Relaxed crystal structures

MnW17S36 (Amm2), relaxed in r2SCAN+rVV10:
{"group": "Amm2", "cell": {"a": 12.466, "b": 9.515, "c": 16.447}, "sites": [["Mn", "2a", 0, 0, 0.9967], ["W", "2a", 0, 0, 0.3332], ["W", "2a", 0, 0, 0.6674], ["W", "4d", 0, 0.3362, 0.0009], ["W", "4d", 0, 0.1688, 0.1671], ["W", "4d", 0, 0.169, 0.8334], ["S", "4c", 0.1193, 0, 0.1054], ["S", "4c", 0.1264, 0, 0.4441], ["S", "4c", 0.1249, 0, 0.7792], ["S", "8f", 0.1256, 0.3338, 0.1117], ["S", "8f", 0.1262, 0.1656, 0.2777], ["S", "8f", 0.1209, 0.1628, 0.9464], ["W", "2b", 0.5, 0, 0.1111], ["W", "2b", 0.5, 0, 0.4445], ["W", "2b", 0.5, 0, 0.7779], ["W", "4e", 0.5, 0.3333, 0.1112], ["W", "4e", 0.5, 0.1667, 0.2778], ["W", "4e", 0.5, 0.1666, 0.9445], ["S", "4c", 0.3746, 0, 0], ["S", "4c", 0.3747, 0, 0.3333], ["S", "4c", 0.3747, 0, 0.6667], ["S", "8f", 0.3746, 0.3333, 0], ["S", "8f", 0.3745, 0.1666, 0.1666], ["S", "8f", 0.3746, 0.1667, 0.8334]]}

EuW18S35 (P3m1), relaxed in r2SCAN+rVV10:
{"group": "P3m1", "cell": {"a": 9.488, "c": 12.721}, "sites": [["Eu", "1a", 0, 0, 0.2988], ["W", "1a", 0, 0, 0.9956], ["W", "1b", "1/3", "2/3", -0.0028], ["W", "1c", "2/3", "1/3", -0.0026], ["W", "6e", 0.3347, 0.0008, -0.0034], ["S", "3d", 0.1121, 0.8879, 0.1185], ["S", "3d", 0.4446, 0.5554, 0.1204], ["S", "3d", 0.7777, 0.2223, 0.1206], ["S", "3d", 0.1115, 0.8885, 0.8735], ["S", "3d", 0.4443, 0.5557, 0.8735], ["S", "3d", 0.7774, 0.2226, 0.8734], ["W", "3d", 0.1096, 0.8904, 0.5114], ["W", "3d", 0.4445, 0.5555, 0.5035], ["W", "3d", 0.7787, 0.2213, 0.5059], ["S", "1b", "1/3", "2/3", 0.3803], ["S", "1c", "2/3", "1/3", 0.3834], ["S", "6e", 0.3261, 0.0005, 0.3824], ["S", "1a", 0, 0, 0.6342], ["S", "1b", "1/3", "2/3", 0.6253], ["S", "1c", "2/3", "1/3", 0.6276], ["S", "6e", 0.3357, -0.0001, 0.6295]]}

EuTiW17S35 (P3m1), relaxed in r2SCAN+rVV10:
{"group": "P3m1", "cell": {"a": 9.499, "c": 12.671}, "sites": [["Eu", "1a", 0, 0, 0.2814], ["Ti", "1a", 0, 0, 0.9959], ["W", "1b", "1/3", "2/3", 0.9977], ["W", "1c", "2/3", "1/3", 0.998], ["W", "6e", 0.3359, 0.0009, 0.9969], ["S", "3d", 0.1134, 0.8866, 0.1186], ["S", "3d", 0.4445, 0.5555, 0.121], ["S", "3d", 0.7776, 0.2224, 0.121], ["S", "3d", 0.1117, 0.8883, 0.8745], ["S", "3d", 0.4443, 0.5557, 0.8736], ["S", "3d", 0.7774, 0.2226, 0.874], ["W", "3d", 0.1078, 0.8922, 0.5122], ["W", "3d", 0.4441, 0.5559, 0.5038], ["W", "3d", 0.7791, 0.2209, 0.5072], ["S", "1b", "1/3", "2/3", 0.3796], ["S", "1c", "2/3", "1/3", 0.3842], ["S", "6e", 0.3253, 0.0009, 0.3835], ["S", "1a", 0, 0, 0.6377], ["S", "1b", "1/3", "2/3", 0.6265], ["S", "1c", "2/3", "1/3", 0.6294], ["S", "6e", 0.3336, -0.002, 0.6308]]}

MnW16ReS36 (Pm), relaxed in r2SCAN+rVV10:
{"group": "Pm", "cell": {"a": 9.537, "b": 12.458, "c": 9.495, "beta": 120.18}, "sites": [["Mn", "1a", 0.9924, 0, -0.0121], ["Re", "1a", 0.341, 0, 0.0014], ["W", "1a", 0.6633, 0, 0.0035], ["W", "1a", -0.0035, 0, 0.3345], ["W", "1a", 0.3359, 0, 0.333], ["W", "1a", 0.6684, 0, 0.3364], ["W", "1a", 0.0054, 0, 0.6686], ["W", "1a", 0.3337, 0, 0.6666], ["W", "1a", 0.6636, 0, 0.668], ["S", "2c", 0.1042, 0.119, 0.209], ["S", "2c", 0.4457, 0.1245, 0.2226], ["S", "2c", 0.7775, 0.1259, 0.2251], ["S", "2c", 0.1127, 0.1265, 0.5556], ["S", "2c", 0.4428, 0.126, 0.5545], ["S", "2c", 0.7807, 0.1246, 0.5611], ["S", "2c", 0.1138, 0.1198, 0.8954], ["S", "2c", 0.4439, 0.1265, 0.8888], ["S", "2c", 0.781, 0.1218, 0.8928], ["W", "1b", 0.111, 0.5, 0.2221], ["W", "1b", 0.4444, 0.5, 0.2223], ["W", "1b", 0.7778, 0.5, 0.2223], ["W", "1b", 0.1111, 0.5, 0.5555], ["W", "1b", 0.4444, 0.5, 0.5555], ["W", "1b", 0.7779, 0.5, 0.5558], ["W", "1b", 0.1111, 0.5, 0.889], ["W", "1b", 0.4445, 0.5, 0.889], ["W", "1b", 0.7778, 0.5, 0.8889], ["S", "2c", -0.0002, 0.3745, -0.0003], ["S", "2c", 0.3332, 0.3746, -0.0002], ["S", "2c", 0.6666, 0.3745, -0.0002], ["S", "2c", -0.0001, 0.3745, 0.333], ["S", "2c", 0.333, 0.3745, 0.333], ["S", "2c", 0.6666, 0.3746, 0.3334], ["S", "2c", 0, 0.3745, 0.6666], ["S", "2c", 0.3332, 0.3746, 0.6665], ["S", "2c", 0.6665, 0.3745, 0.6666]]}

FeW17S36 (Amm2), relaxed in r2SCAN+rVV10:
{"group": "Amm2", "cell": {"a": 12.45, "b": 9.506, "c": 16.502}, "sites": [["Fe", "2a", 0, 0, 0.9885], ["W", "2a", 0, 0, 0.3334], ["W", "2a", 0, 0, 0.6668], ["W", "4d", 0, 0.3356, 0.0005], ["W", "4d", 0, 0.1663, 0.1677], ["W", "4d", 0, 0.17, 0.8333], ["S", "4c", 0.122, 0, 0.1099], ["S", "4c", 0.1262, 0, 0.4442], ["S", "4c", 0.1247, 0, 0.7785], ["S", "8f", 0.1253, 0.3326, 0.1112], ["S", "8f", 0.1262, 0.1657, 0.2781], ["S", "8f", 0.1224, 0.1647, 0.9446], ["W", "2b", 0.5, 0, 0.1112], ["W", "2b", 0.5, 0, 0.4446], ["W", "2b", 0.5, 0, 0.7779], ["W", "4e", 0.5, 0.3332, 0.1112], ["W", "4e", 0.5, 0.1667, 0.2778], ["W", "4e", 0.5, 0.1666, 0.9446], ["S", "4c", 0.3746, 0, 0.0002], ["S", "4c", 0.3746, 0, 0.3335], ["S", "4c", 0.3746, 0, 0.6668], ["S", "8f", 0.3746, 0.3333, 0.0001], ["S", "8f", 0.3745, 0.1666, 0.1668], ["S", "8f", 0.3745, 0.1667, 0.8335]]}

MnW18S35 (P3m1), relaxed in r2SCAN+rVV10:
{"group": "P3m1", "cell": {"a": 9.493, "c": 12.383}, "sites": [["Mn", "1a", 0, 0, 0.334], ["W", "1a", 0, 0, 0.0004], ["W", "1b", "1/3", "2/3", 0.0025], ["W", "1c", "2/3", "1/3", 0.0025], ["W", "6e", 0.3336, 0.0004, 0.0026], ["S", "3d", 0.11, 0.89, 0.1287], ["S", "3d", 0.4445, 0.5555, 0.1287], ["S", "3d", 0.7777, 0.2223, 0.1288], ["S", "3d", 0.1116, 0.8884, 0.8756], ["S", "3d", 0.4445, 0.5555, 0.8762], ["S", "3d", 0.7777, 0.2223, 0.8759], ["W", "3d", 0.1099, 0.8901, 0.4996], ["W", "3d", 0.4446, 0.5554, 0.4973], ["W", "3d", 0.7783, 0.2217, 0.4983], ["S", "1b", "1/3", "2/3", 0.3712], ["S", "1c", "2/3", "1/3", 0.3728], ["S", "6e", 0.3297, 0.0009, 0.3718], ["S", "1a", 0, 0, 0.6253], ["S", "1b", "1/3", "2/3", 0.6228], ["S", "1c", "2/3", "1/3", 0.6239], ["S", "6e", 0.3339, -0.0001, 0.6247]]}

FeW18S35 (P3m1), relaxed in r2SCAN+rVV10:
{"group": "P3m1", "cell": {"a": 9.493, "c": 12.39}, "sites": [["Fe", "1a", 0, 0, 0.3424], ["W", "1a", 0, 0, 0.0006], ["W", "1b", "1/3", "2/3", 0.0024], ["W", "1c", "2/3", "1/3", 0.0024], ["W", "6e", 0.3335, 0.0003, 0.0025], ["S", "3d", 0.1101, 0.8899, 0.1286], ["S", "3d", 0.4445, 0.5555, 0.1285], ["S", "3d", 0.7777, 0.2223, 0.1286], ["S", "3d", 0.1115, 0.8885, 0.8756], ["S", "3d", 0.4445, 0.5555, 0.8761], ["S", "3d", 0.7777, 0.2223, 0.8759], ["W", "3d", 0.1099, 0.8901, 0.4994], ["W", "3d", 0.4446, 0.5554, 0.4972], ["W", "3d", 0.7784, 0.2216, 0.4983], ["S", "1b", "1/3", "2/3", 0.3713], ["S", "1c", "2/3", "1/3", 0.3731], ["S", "6e", 0.33, 0.001, 0.3716], ["S", "1a", 0, 0, 0.6253], ["S", "1b", "1/3", "2/3", 0.6226], ["S", "1c", "2/3", "1/3", 0.6238], ["S", "6e", 0.3336, -0.0005, 0.6246]]}

GdW17S36 (P-6m2), relaxed in r2SCAN+rVV10:
{"group": "P-6m2", "cell": {"a": 9.645, "c": 12.36}, "sites": [["Gd", "1a", 0, 0, 0], ["W", "1c", "1/3", "2/3", 0], ["W", "1e", "2/3", "1/3", 0], ["W", "3k", 0.1111, 0.8889, 0.5], ["W", "3k", 0.4445, 0.5555, 0.5], ["W", "3k", 0.7778, 0.2222, 0.5], ["W", "6l", 0.0045, 0.3428, 0], ["S", "2g", 0, 0, 0.3748], ["S", "2h", "1/3", "2/3", 0.3749], ["S", "2i", "2/3", "1/3", 0.3748], ["S", "6n", 0.1238, 0.8762, 0.1292], ["S", "6n", 0.4432, 0.5568, 0.1269], ["S", "6n", 0.7785, 0.2215, 0.1238], ["S", "12o", 0.3334, 0.0001, 0.3749]]}
